Relaxed structures from a DFT study of AlH(CH3)2F adsorbed on Al-terminated γ-TiAl(110)

They can include metastable forms and reference structures, such as a clean host or a free molecule. Learned potentials proposed many of the starting structures, and made any amorphous part.

A slab (Al49C2FH7Ti36), relaxed in rev-vdW-DF2 with the first 48 atoms held:
95
Lattice="12.1905 0 0 -4.0635 11.2331 0 0 0 27.5" pbc="T T F"
Al 0 1.404 6
Al 4.064 1.404 6
Al 8.127 1.404 6
Al 0 4.212 6
Al 4.064 4.212 6
Al 8.127 4.212 6
Al 0 7.021 6
Al 4.064 7.021 6
Al 8.127 7.021 6
Al 0 9.829 6
Al 4.064 9.829 6
Al 8.127 9.829 6
Ti 2.032 0 7.404
Ti 6.095 0 7.404
Ti 10.159 0 7.404
Ti 2.032 2.808 7.404
Ti 6.095 2.808 7.404
Ti 10.159 2.808 7.404
Ti -2.032 5.617 7.404
Ti 2.032 5.617 7.404
Ti 6.095 5.617 7.404
Ti -2.032 8.425 7.404
Ti 2.032 8.425 7.404
Ti 6.095 8.425 7.404
Al 0 1.404 8.808
Al 4.064 1.404 8.808
Al 8.127 1.404 8.808
Al 0 4.212 8.808
Al 4.064 4.212 8.808
Al 8.127 4.212 8.808
Al 0 7.021 8.808
Al 4.064 7.021 8.808
Al 8.127 7.021 8.808
Al 0 9.829 8.808
Al 4.064 9.829 8.808
Al 8.127 9.829 8.808
Ti 2.032 0 10.212
Ti 6.095 0 10.212
Ti 10.159 0 10.212
Ti 2.032 2.808 10.212
Ti 6.095 2.808 10.212
Ti 10.159 2.808 10.212
Ti -2.032 5.617 10.212
Ti 2.032 5.617 10.212
Ti 6.095 5.617 10.212
Ti -2.032 8.425 10.212
Ti 2.032 8.425 10.212
Ti 6.095 8.425 10.212
Al 0.002 1.409 11.627
Al 4.061 1.409 11.626
Al 8.127 1.41 11.643
Al 0.011 4.218 11.648
Al 8.13 4.198 11.648
Al -0.013 7.018 11.621
Al 4.066 7.016 11.64
Al 8.132 7.009 11.629
Al -0.003 9.833 11.627
Al 4.065 9.828 11.634
Al 8.125 9.831 11.624
Al 4.053 4.228 11.651
Ti 2.023 0.007 13.021
Ti 2.036 2.828 13.048
Ti -2.049 8.43 13.024
Ti 2.015 8.427 13.021
Ti 6.133 8.42 13.035
Ti 2.037 11.23 13.045
Ti 6.096 11.23 13.039
Ti 6.05 2.818 13.081
Ti 10.209 2.809 13.081
Ti -2.017 5.592 13.058
Ti 2.009 5.646 13.134
Ti 6.12 5.598 13.061
Al 0.009 1.379 14.349
Al 4.041 1.375 14.336
Al 4.149 7.04 14.342
H 1.74 7.078 14.321
Al -0.025 9.829 14.342
Al 4.071 9.812 14.348
Al 8.135 9.828 14.349
Al 8.128 1.405 14.362
Al 8.139 4.195 14.38
Al 8.14 7.009 14.361
Al -0.133 7.053 14.371
Al -0.056 4.196 14.534
Al 4.118 4.219 14.546
Al 2.168 5.195 15.973
F 0.641 4.188 16.297
H 4.613 3.402 16.588
C 3.773 4.085 16.804
H 1.138 7.321 17.093
C 1.997 6.658 17.289
H 2.893 7.3 17.328
H 3.066 3.442 17.363
H 4.182 4.848 17.485
H 1.854 6.226 18.294

A slab (Al49C2FH7Ti36), relaxed in rev-vdW-DF2 with the first 48 atoms held:
95
Lattice="12.1905 0 0 -4.0635 11.2331 0 0 0 27.5" pbc="T T F"
Al 0 1.404 6
Al 4.064 1.404 6
Al 8.127 1.404 6
Al 0 4.212 6
Al 4.064 4.212 6
Al 8.127 4.212 6
Al 0 7.021 6
Al 4.064 7.021 6
Al 8.127 7.021 6
Al 0 9.829 6
Al 4.064 9.829 6
Al 8.127 9.829 6
Ti 2.032 0 7.404
Ti 6.095 0 7.404
Ti 10.159 0 7.404
Ti 2.032 2.808 7.404
Ti 6.095 2.808 7.404
Ti 10.159 2.808 7.404
Ti -2.032 5.617 7.404
Ti 2.032 5.617 7.404
Ti 6.095 5.617 7.404
Ti -2.032 8.425 7.404
Ti 2.032 8.425 7.404
Ti 6.095 8.425 7.404
Al 0 1.404 8.808
Al 4.064 1.404 8.808
Al 8.127 1.404 8.808
Al 0 4.212 8.808
Al 4.064 4.212 8.808
Al 8.127 4.212 8.808
Al 0 7.021 8.808
Al 4.064 7.021 8.808
Al 8.127 7.021 8.808
Al 0 9.829 8.808
Al 4.064 9.829 8.808
Al 8.127 9.829 8.808
Ti 2.032 0 10.212
Ti 6.095 0 10.212
Ti 10.159 0 10.212
Ti 2.032 2.808 10.212
Ti 6.095 2.808 10.212
Ti 10.159 2.808 10.212
Ti -2.032 5.617 10.212
Ti 2.032 5.617 10.212
Ti 6.095 5.617 10.212
Ti -2.032 8.425 10.212
Ti 2.032 8.425 10.212
Ti 6.095 8.425 10.212
Al 0.008 1.4 11.647
Al 4.065 1.412 11.624
Al 8.119 1.4 11.646
Al 0 4.201 11.637
Al 4.067 4.224 11.627
Al 8.124 4.206 11.638
Al -0.004 7.009 11.628
Al 4.066 7.032 11.636
Al 8.129 7.025 11.637
Al -0.001 9.82 11.62
Al 4.058 9.835 11.646
Al 8.134 9.835 11.646
Ti 2.089 -0.001 13.049
Ti 6.038 -0.001 13.05
Ti 2.067 2.809 13.047
Ti 6.065 2.811 13.048
Ti 2.032 5.618 13.032
Ti 6.105 5.632 13.043
Ti 10.149 5.6 13.043
Ti -2.012 8.42 13.042
Ti 2.006 8.423 13.041
Ti 10.159 0.001 13.084
Ti 10.155 2.79 13.069
Ti 6.101 8.444 13.067
Al 0.052 1.399 14.38
Al 8.075 1.396 14.381
Al 0.01 4.2 14.362
Al 4.067 4.248 14.351
Al 8.114 4.205 14.368
Al -0.004 6.994 14.352
Al 4.055 7.035 14.362
Al 8.139 7.027 14.369
Al 4.015 9.834 14.383
Al 8.177 9.837 14.384
Al 4.065 1.435 14.522
Al -0.002 9.787 14.523
H 0 9.835 16.256
F 4.064 1.288 16.369
Al 0.011 11.057 17.471
H 2.576 11.132 17.549
H -2.555 11.04 17.584
C -1.746 10.99 18.331
C 1.782 10.986 18.3
H 1.968 10.016 18.788
H -1.888 10.061 18.905
H 2.17 0.596 19.03
H 5.974 0.532 19.069

A slab (Al49C2FH7Ti36), relaxed in rev-vdW-DF2 with the first 48 atoms held:
95
Lattice="12.1905 0 0 -4.0635 11.2331 0 0 0 27.5" pbc="T T F"
Al 0 1.404 6
Al 4.064 1.404 6
Al 8.127 1.404 6
Al 0 4.212 6
Al 4.064 4.212 6
Al 8.127 4.212 6
Al 0 7.021 6
Al 4.064 7.021 6
Al 8.127 7.021 6
Al 0 9.829 6
Al 4.064 9.829 6
Al 8.127 9.829 6
Ti 2.032 0 7.404
Ti 6.095 0 7.404
Ti 10.159 0 7.404
Ti 2.032 2.808 7.404
Ti 6.095 2.808 7.404
Ti 10.159 2.808 7.404
Ti -2.032 5.617 7.404
Ti 2.032 5.617 7.404
Ti 6.095 5.617 7.404
Ti -2.032 8.425 7.404
Ti 2.032 8.425 7.404
Ti 6.095 8.425 7.404
Al 0 1.404 8.808
Al 4.064 1.404 8.808
Al 8.127 1.404 8.808
Al 0 4.212 8.808
Al 4.064 4.212 8.808
Al 8.127 4.212 8.808
Al 0 7.021 8.808
Al 4.064 7.021 8.808
Al 8.127 7.021 8.808
Al 0 9.829 8.808
Al 4.064 9.829 8.808
Al 8.127 9.829 8.808
Ti 2.032 0 10.212
Ti 6.095 0 10.212
Ti 10.159 0 10.212
Ti 2.032 2.808 10.212
Ti 6.095 2.808 10.212
Ti 10.159 2.808 10.212
Ti -2.032 5.617 10.212
Ti 2.032 5.617 10.212
Ti 6.095 5.617 10.212
Ti -2.032 8.425 10.212
Ti 2.032 8.425 10.212
Ti 6.095 8.425 10.212
Al -0.001 1.396 11.624
Al 4.056 1.408 11.646
Al 8.136 1.409 11.647
Al 0.001 4.222 11.62
Al 4.057 4.206 11.644
Al 8.133 4.206 11.647
Al 0.004 7.032 11.628
Al 4.062 7.016 11.637
Al 8.125 7.009 11.637
Al 0.001 9.84 11.637
Al 4.067 9.836 11.639
Al 8.124 9.817 11.627
Ti 1.976 2.809 13.046
Ti -2.005 5.617 13.044
Ti 2.014 5.621 13.041
Ti -2.032 8.422 13.032
Ti 2.042 8.441 13.043
Ti 6.086 8.41 13.043
Ti -2.066 11.231 13.046
Ti 6.127 11.231 13.049
Ti 6.099 0.018 13.068
Ti 6.093 2.807 13.084
Ti 10.218 2.809 13.053
Ti 6.089 5.597 13.067
Al 4.012 1.408 14.379
Al 8.179 1.412 14.382
Al 4.013 4.204 14.383
Al 8.174 4.206 14.383
Al 0.005 7.047 14.352
Al 4.051 7.014 14.369
Al 8.136 7.006 14.362
Al -0.01 9.841 14.362
Al 4.077 9.837 14.368
Al 8.124 9.793 14.351
Al 0 1.372 14.522
Al 0.006 4.253 14.526
H 0.015 4.201 16.262
F 0.019 1.518 16.37
H 2.724 2.953 17.271
Al 0.162 2.977 17.469
H 9.814 3.005 17.876
C 2.011 3.027 18.11
C 10.706 3.053 18.523
H 2.236 3.962 18.648
H 2.23 2.196 18.799
H 10.636 3.984 19.108
H 10.639 2.216 19.236

A slab (Al49C2FH7Ti36), relaxed in rev-vdW-DF2 with the first 48 atoms held:
95
Lattice="12.1905 0 0 -4.0635 11.2331 0 0 0 27.5" pbc="T T F"
Al 0 1.404 6
Al 4.064 1.404 6
Al 8.127 1.404 6
Al 0 4.212 6
Al 4.064 4.212 6
Al 8.127 4.212 6
Al 0 7.021 6
Al 4.064 7.021 6
Al 8.127 7.021 6
Al 0 9.829 6
Al 4.064 9.829 6
Al 8.127 9.829 6
Ti 2.032 0 7.404
Ti 6.095 0 7.404
Ti 10.159 0 7.404
Ti 2.032 2.808 7.404
Ti 6.095 2.808 7.404
Ti 10.159 2.808 7.404
Ti -2.032 5.617 7.404
Ti 2.032 5.617 7.404
Ti 6.095 5.617 7.404
Ti -2.032 8.425 7.404
Ti 2.032 8.425 7.404
Ti 6.095 8.425 7.404
Al 0 1.404 8.808
Al 4.064 1.404 8.808
Al 8.127 1.404 8.808
Al 0 4.212 8.808
Al 4.064 4.212 8.808
Al 8.127 4.212 8.808
Al 0 7.021 8.808
Al 4.064 7.021 8.808
Al 8.127 7.021 8.808
Al 0 9.829 8.808
Al 4.064 9.829 8.808
Al 8.127 9.829 8.808
Ti 2.032 0 10.212
Ti 6.095 0 10.212
Ti 10.159 0 10.212
Ti 2.032 2.808 10.212
Ti 6.095 2.808 10.212
Ti 10.159 2.808 10.212
Ti -2.032 5.617 10.212
Ti 2.032 5.617 10.212
Ti 6.095 5.617 10.212
Ti -2.032 8.425 10.212
Ti 2.032 8.425 10.212
Ti 6.095 8.425 10.212
Al -0.001 1.396 11.624
Al 4.056 1.409 11.647
Al 8.135 1.409 11.646
Al 0.001 4.222 11.62
Al 4.056 4.206 11.646
Al 8.133 4.207 11.646
Al 0.004 7.032 11.628
Al 4.062 7.016 11.637
Al 8.125 7.01 11.636
Al 0.001 9.841 11.638
Al 4.066 9.835 11.638
Al 8.124 9.817 11.627
Ti 1.996 -0.001 13.047
Ti 1.974 2.809 13.05
Ti 10.216 2.809 13.049
Ti -2.006 5.618 13.042
Ti 2.012 5.621 13.043
Ti -2.032 8.424 13.032
Ti 2.041 8.441 13.043
Ti 6.086 8.409 13.042
Ti 6.125 11.23 13.047
Ti 6.1 0.018 13.069
Ti 6.096 2.807 13.084
Ti 6.09 5.597 13.067
Al 4.012 1.409 14.381
Al 8.18 1.412 14.381
Al 4.013 4.204 14.385
Al 8.175 4.207 14.383
Al 0.004 7.048 14.352
Al 4.051 7.014 14.369
Al 8.136 7.007 14.362
Al -0.01 9.842 14.362
Al 4.077 9.836 14.368
Al 8.123 9.793 14.351
Al -0.002 1.372 14.521
Al 0.003 4.254 14.524
H 0.003 4.204 16.258
F -0.006 1.519 16.368
Al -0.045 2.98 17.472
H 9.577 2.994 17.473
H 2.517 2.989 17.657
C 10.353 3.048 18.255
C 1.687 3.044 18.381
H 10.185 3.979 18.82
H 10.176 2.211 18.949
H 1.816 3.975 18.956
H 1.811 2.207 19.087

A slab (Al49C2FH7Ti36), relaxed in rev-vdW-DF2 with the first 48 atoms held:
95
Lattice="12.1905 0 0 -4.0635 11.2331 0 0 0 27.5" pbc="T T F"
Al 0 1.404 6
Al 4.064 1.404 6
Al 8.127 1.404 6
Al 0 4.212 6
Al 4.064 4.212 6
Al 8.127 4.212 6
Al 0 7.021 6
Al 4.064 7.021 6
Al 8.127 7.021 6
Al 0 9.829 6
Al 4.064 9.829 6
Al 8.127 9.829 6
Ti 2.032 0 7.404
Ti 6.095 0 7.404
Ti 10.159 0 7.404
Ti 2.032 2.808 7.404
Ti 6.095 2.808 7.404
Ti 10.159 2.808 7.404
Ti -2.032 5.617 7.404
Ti 2.032 5.617 7.404
Ti 6.095 5.617 7.404
Ti -2.032 8.425 7.404
Ti 2.032 8.425 7.404
Ti 6.095 8.425 7.404
Al 0 1.404 8.808
Al 4.064 1.404 8.808
Al 8.127 1.404 8.808
Al 0 4.212 8.808
Al 4.064 4.212 8.808
Al 8.127 4.212 8.808
Al 0 7.021 8.808
Al 4.064 7.021 8.808
Al 8.127 7.021 8.808
Al 0 9.829 8.808
Al 4.064 9.829 8.808
Al 8.127 9.829 8.808
Ti 2.032 0 10.212
Ti 6.095 0 10.212
Ti 10.159 0 10.212
Ti 2.032 2.808 10.212
Ti 6.095 2.808 10.212
Ti 10.159 2.808 10.212
Ti -2.032 5.617 10.212
Ti 2.032 5.617 10.212
Ti 6.095 5.617 10.212
Ti -2.032 8.425 10.212
Ti 2.032 8.425 10.212
Ti 6.095 8.425 10.212
Al 0.003 1.41 11.633
Al 4.059 1.407 11.629
Al 8.131 1.403 11.629
Al 0.002 4.208 11.636
Al 8.125 4.216 11.631
Al 0 7.021 11.634
Al 8.124 7.02 11.635
Al -0.004 9.826 11.63
Al 4.066 9.827 11.625
Al 8.128 9.828 11.631
Al 4.073 4.223 11.665
Al 4.072 7.013 11.663
Ti 6.083 -0.001 13.022
Ti 10.176 0.004 13.035
Ti 6.111 2.794 13.018
Ti 10.152 2.812 13.047
Ti -2.022 5.615 13.05
Ti -2.031 8.421 13.046
Ti 6.107 8.438 13.043
Ti -2.046 11.228 13.031
Ti 2.038 2.816 13.073
Ti 1.989 5.615 13.063
Ti 6.128 5.629 13.112
Ti 2.026 8.419 13.055
Al 4.067 1.344 14.337
Al 4.069 9.889 14.318
Al 0 1.405 14.358
Al 8.127 1.408 14.355
Al -0.01 4.207 14.375
Al 8.133 4.204 14.361
H 4.938 5.631 14.439
Al -0.004 7.026 14.378
Al 8.149 7.029 14.369
Al -0.007 9.823 14.353
Al 8.136 9.83 14.366
Al 3.968 4.049 14.509
Al 3.955 7.173 14.536
Al 5.859 5.769 15.993
F 4.683 4.319 16.223
H 3.293 7.574 16.612
C 4.309 7.139 16.687
H 4.945 7.956 17.066
H 7.808 4.984 17.5
H 4.168 6.394 17.491
C 7.053 5.784 17.558
H 7.597 6.738 17.649
H 6.477 5.635 18.486

A slab (Al49C2FH7Ti36), relaxed in rev-vdW-DF2 with the first 48 atoms held:
95
Lattice="12.1905 0 0 -4.0635 11.2331 0 0 0 27.5" pbc="T T F"
Al 0 1.404 6
Al 4.064 1.404 6
Al 8.127 1.404 6
Al 0 4.212 6
Al 4.064 4.212 6
Al 8.127 4.212 6
Al 0 7.021 6
Al 4.064 7.021 6
Al 8.127 7.021 6
Al 0 9.829 6
Al 4.064 9.829 6
Al 8.127 9.829 6
Ti 2.032 0 7.404
Ti 6.095 0 7.404
Ti 10.159 0 7.404
Ti 2.032 2.808 7.404
Ti 6.095 2.808 7.404
Ti 10.159 2.808 7.404
Ti -2.032 5.617 7.404
Ti 2.032 5.617 7.404
Ti 6.095 5.617 7.404
Ti -2.032 8.425 7.404
Ti 2.032 8.425 7.404
Ti 6.095 8.425 7.404
Al 0 1.404 8.808
Al 4.064 1.404 8.808
Al 8.127 1.404 8.808
Al 0 4.212 8.808
Al 4.064 4.212 8.808
Al 8.127 4.212 8.808
Al 0 7.021 8.808
Al 4.064 7.021 8.808
Al 8.127 7.021 8.808
Al 0 9.829 8.808
Al 4.064 9.829 8.808
Al 8.127 9.829 8.808
Ti 2.032 0 10.212
Ti 6.095 0 10.212
Ti 10.159 0 10.212
Ti 2.032 2.808 10.212
Ti 6.095 2.808 10.212
Ti 10.159 2.808 10.212
Ti -2.032 5.617 10.212
Ti 2.032 5.617 10.212
Ti 6.095 5.617 10.212
Ti -2.032 8.425 10.212
Ti 2.032 8.425 10.212
Ti 6.095 8.425 10.212
Al 0.005 1.39 11.622
Al 4.059 1.403 11.634
Al 8.133 1.419 11.631
Al 0.009 4.217 11.617
Al 4.059 4.209 11.629
Al 8.123 4.225 11.636
Al 0.009 7.042 11.632
Al 4.057 7.014 11.622
Al 0 9.829 11.638
Al 4.067 9.843 11.617
Al 8.121 9.809 11.638
Al 8.114 7.005 11.68
Ti 6.096 0.028 13.034
Ti 2.002 2.792 13.027
Ti 6.08 2.817 13.044
Ti 10.218 2.812 13.024
Ti 2.025 5.633 13.013
Ti 2.085 8.441 13.034
Ti 6.035 8.4 13.044
Ti -2.041 11.213 13.043
Ti 6.105 11.231 13.031
Ti -1.949 5.642 13.056
Ti 6.016 5.61 13.133
Ti -2.043 8.408 13.103
Al 8.15 1.431 14.34
Al 3.97 4.191 14.344
Al 8.245 4.183 14.287
H 5.745 7.021 14.336
Al 4.059 9.877 14.338
Al 0.006 1.387 14.357
Al 4.044 1.405 14.354
Al 0.035 4.221 14.361
Al 0.063 7.046 14.384
Al 0.025 9.832 14.356
Al 8.099 9.81 14.356
Al 8.237 7.012 14.54
Al 3.81 7.031 14.768
Al 6.249 5.235 15.806
F 7.411 6.686 16.2
C 3.914 7.176 16.767
H 3.184 7.953 17.053
H 4.893 7.505 17.154
H 3.625 6.254 17.295
H 5.047 3.797 17.599
C 5.958 4.414 17.566
H 6.809 3.762 17.821
H 5.879 5.187 18.346

A slab (Al49C2FH7Ti36), relaxed in rev-vdW-DF2 with the first 48 atoms held:
95
Lattice="12.1905 0 0 -4.0635 11.2331 0 0 0 27.5" pbc="T T F"
Al 0 1.404 6
Al 4.064 1.404 6
Al 8.127 1.404 6
Al 0 4.212 6
Al 4.064 4.212 6
Al 8.127 4.212 6
Al 0 7.021 6
Al 4.064 7.021 6
Al 8.127 7.021 6
Al 0 9.829 6
Al 4.064 9.829 6
Al 8.127 9.829 6
Ti 2.032 0 7.404
Ti 6.095 0 7.404
Ti 10.159 0 7.404
Ti 2.032 2.808 7.404
Ti 6.095 2.808 7.404
Ti 10.159 2.808 7.404
Ti -2.032 5.617 7.404
Ti 2.032 5.617 7.404
Ti 6.095 5.617 7.404
Ti -2.032 8.425 7.404
Ti 2.032 8.425 7.404
Ti 6.095 8.425 7.404
Al 0 1.404 8.808
Al 4.064 1.404 8.808
Al 8.127 1.404 8.808
Al 0 4.212 8.808
Al 4.064 4.212 8.808
Al 8.127 4.212 8.808
Al 0 7.021 8.808
Al 4.064 7.021 8.808
Al 8.127 7.021 8.808
Al 0 9.829 8.808
Al 4.064 9.829 8.808
Al 8.127 9.829 8.808
Ti 2.032 0 10.212
Ti 6.095 0 10.212
Ti 10.159 0 10.212
Ti 2.032 2.808 10.212
Ti 6.095 2.808 10.212
Ti 10.159 2.808 10.212
Ti -2.032 5.617 10.212
Ti 2.032 5.617 10.212
Ti 6.095 5.617 10.212
Ti -2.032 8.425 10.212
Ti 2.032 8.425 10.212
Ti 6.095 8.425 10.212
Al 0.009 1.425 11.631
Al 4.057 1.397 11.621
Al 0 4.212 11.638
Al 4.067 4.226 11.617
Al 8.121 4.192 11.639
Al -0.004 7.019 11.634
Al 4.069 7.036 11.631
Al 8.132 7.007 11.622
Al -0.004 9.825 11.629
Al 4.06 9.842 11.636
Al 8.136 9.833 11.617
Al 8.114 1.388 11.68
Ti 2.025 0.017 13.013
Ti 2.084 2.824 13.033
Ti 6.034 2.784 13.044
Ti 2.033 5.645 13.034
Ti 6.105 5.614 13.031
Ti 10.15 5.596 13.043
Ti -2.062 8.408 13.027
Ti 2.016 8.433 13.044
Ti 6.155 8.428 13.024
Ti 10.242 0.025 13.056
Ti 10.148 2.791 13.103
Ti 1.951 11.227 13.134
H 5.744 1.405 14.336
Al 4.059 4.26 14.338
Al 4.087 7.047 14.34
Al -0.094 9.808 14.346
Al 4.183 9.798 14.286
Al 0.064 1.429 14.384
Al 0.025 4.216 14.356
Al 8.099 4.193 14.356
Al -0.02 7.021 14.353
Al 8.133 7.003 14.357
Al 8.163 9.837 14.361
Al 8.236 1.396 14.539
Al 3.81 1.414 14.768
Al 2.191 10.848 15.807
F 7.409 1.07 16.2
C 3.905 1.556 16.767
H 3.185 2.343 17.052
H 4.886 1.868 17.163
H 3.597 0.635 17.288
H 1.109 9.277 17.562
C 1.925 10.015 17.566
H 2.845 9.493 17.872
H 1.7 10.774 18.331

A slab (Al49C2FH7Ti36), relaxed in rev-vdW-DF2 with the first 48 atoms held:
95
Lattice="12.1905 0 0 -4.0635 11.2331 0 0 0 27.5" pbc="T T F"
Al 0 1.404 6
Al 4.064 1.404 6
Al 8.127 1.404 6
Al 0 4.212 6
Al 4.064 4.212 6
Al 8.127 4.212 6
Al 0 7.021 6
Al 4.064 7.021 6
Al 8.127 7.021 6
Al 0 9.829 6
Al 4.064 9.829 6
Al 8.127 9.829 6
Ti 2.032 0 7.404
Ti 6.095 0 7.404
Ti 10.159 0 7.404
Ti 2.032 2.808 7.404
Ti 6.095 2.808 7.404
Ti 10.159 2.808 7.404
Ti -2.032 5.617 7.404
Ti 2.032 5.617 7.404
Ti 6.095 5.617 7.404
Ti -2.032 8.425 7.404
Ti 2.032 8.425 7.404
Ti 6.095 8.425 7.404
Al 0 1.404 8.808
Al 4.064 1.404 8.808
Al 8.127 1.404 8.808
Al 0 4.212 8.808
Al 4.064 4.212 8.808
Al 8.127 4.212 8.808
Al 0 7.021 8.808
Al 4.064 7.021 8.808
Al 8.127 7.021 8.808
Al 0 9.829 8.808
Al 4.064 9.829 8.808
Al 8.127 9.829 8.808
Ti 2.032 0 10.212
Ti 6.095 0 10.212
Ti 10.159 0 10.212
Ti 2.032 2.808 10.212
Ti 6.095 2.808 10.212
Ti 10.159 2.808 10.212
Ti -2.032 5.617 10.212
Ti 2.032 5.617 10.212
Ti 6.095 5.617 10.212
Ti -2.032 8.425 10.212
Ti 2.032 8.425 10.212
Ti 6.095 8.425 10.212
Al -0.004 1.413 11.623
Al 8.132 1.383 11.632
Al 0 4.216 11.63
Al 4.058 4.199 11.635
Al 8.134 4.207 11.617
Al 0.002 7.023 11.635
Al 4.062 7.015 11.631
Al 8.132 7.025 11.621
Al -0.002 9.841 11.64
Al 4.059 9.828 11.637
Al 8.131 9.823 11.616
Al 4.053 1.417 11.678
Ti 1.985 0.023 13.044
Ti 10.151 2.793 13.013
Ti 2.026 5.614 13.045
Ti 6.139 5.61 13.019
Ti 10.134 5.627 13.027
Ti -2.027 8.432 13.034
Ti 6.09 8.414 13.027
Ti 6.14 11.223 13.034
Ti 6.078 0.01 13.1
Ti 1.959 2.815 13.136
Ti 6.174 2.781 13.057
Ti 2.033 8.421 13.05
H 1.694 1.401 14.336
Al -0.086 4.234 14.344
Al 4.178 4.239 14.288
Al 8.131 7.022 14.346
Al 8.119 9.794 14.331
Al 8.183 1.381 14.384
Al 8.157 4.206 14.36
Al -0.015 7.017 14.354
Al 4.082 7.008 14.351
Al -0.022 9.834 14.361
Al 4.086 9.825 14.359
Al 4.177 1.404 14.544
Al -0.25 1.398 14.765
Al 2.191 3.183 15.81
F 3.351 1.731 16.203
C -0.153 1.245 16.764
H 11.31 0.464 17.045
H 0.826 0.921 17.156
H -0.451 2.166 17.29
C 1.919 4.008 17.571
H 1.106 4.75 17.566
H 2.84 4.524 17.887
H 1.686 3.245 18.329

A slab (Al49C2FH7Ti36), relaxed in rev-vdW-DF2 with the first 48 atoms held:
95
Lattice="12.1905 0 0 -4.0635 11.2331 0 0 0 27.5" pbc="T T F"
Al 0 1.404 6
Al 4.064 1.404 6
Al 8.127 1.404 6
Al 0 4.212 6
Al 4.064 4.212 6
Al 8.127 4.212 6
Al 0 7.021 6
Al 4.064 7.021 6
Al 8.127 7.021 6
Al 0 9.829 6
Al 4.064 9.829 6
Al 8.127 9.829 6
Ti 2.032 0 7.404
Ti 6.095 0 7.404
Ti 10.159 0 7.404
Ti 2.032 2.808 7.404
Ti 6.095 2.808 7.404
Ti 10.159 2.808 7.404
Ti -2.032 5.617 7.404
Ti 2.032 5.617 7.404
Ti 6.095 5.617 7.404
Ti -2.032 8.425 7.404
Ti 2.032 8.425 7.404
Ti 6.095 8.425 7.404
Al 0 1.404 8.808
Al 4.064 1.404 8.808
Al 8.127 1.404 8.808
Al 0 4.212 8.808
Al 4.064 4.212 8.808
Al 8.127 4.212 8.808
Al 0 7.021 8.808
Al 4.064 7.021 8.808
Al 8.127 7.021 8.808
Al 0 9.829 8.808
Al 4.064 9.829 8.808
Al 8.127 9.829 8.808
Ti 2.032 0 10.212
Ti 6.095 0 10.212
Ti 10.159 0 10.212
Ti 2.032 2.808 10.212
Ti 6.095 2.808 10.212
Ti 10.159 2.808 10.212
Ti -2.032 5.617 10.212
Ti 2.032 5.617 10.212
Ti 6.095 5.617 10.212
Ti -2.032 8.425 10.212
Ti 2.032 8.425 10.212
Ti 6.095 8.425 10.212
Al 0.003 1.41 11.629
Al 4.05 1.41 11.628
Al 0.001 4.22 11.623
Al 4.071 4.221 11.632
Al 8.123 4.186 11.641
Al -0.008 7.017 11.631
Al 4.074 7.041 11.639
Al 8.125 7.006 11.625
Al -0.022 9.823 11.626
Al 8.139 9.831 11.619
Al 8.139 1.382 11.659
Al 4.072 9.844 11.656
Ti 2.006 0 13.028
Ti 2.036 2.838 13.026
Ti 2.058 5.648 13.038
Ti 6.096 5.614 13.047
Ti 10.139 5.587 13.027
Ti -2.067 8.404 13.042
Ti 6.154 8.447 13.044
Ti 6.077 2.777 13.067
Ti 10.183 2.784 13.07
Ti 1.984 8.443 13.05
Ti 1.926 11.23 13.065
Ti 6.241 11.228 13.176
Al 0.016 4.259 14.317
Al -0.025 7.015 14.347
Al 3.983 9.842 14.331
H 6.421 9.791 14.328
Al 8.12 1.347 14.352
Al 4.001 1.41 14.377
Al 4.058 4.228 14.364
Al 8.126 4.172 14.371
Al 8.147 6.977 14.354
Al 4.08 7.069 14.352
Al -0.07 9.818 14.378
Al 0.151 1.491 14.502
Al 8.313 9.766 14.568
Al 10.681 0.311 16.069
F 7.728 10.031 16.312
H 0.987 2.015 16.54
C -0.022 1.636 16.782
H -0.596 2.5 17.154
H 4.655 10.575 17.445
C 9.364 0.232 17.526
H 8.701 1.112 17.54
H 0.166 0.942 17.623
H 9.879 0.185 18.5
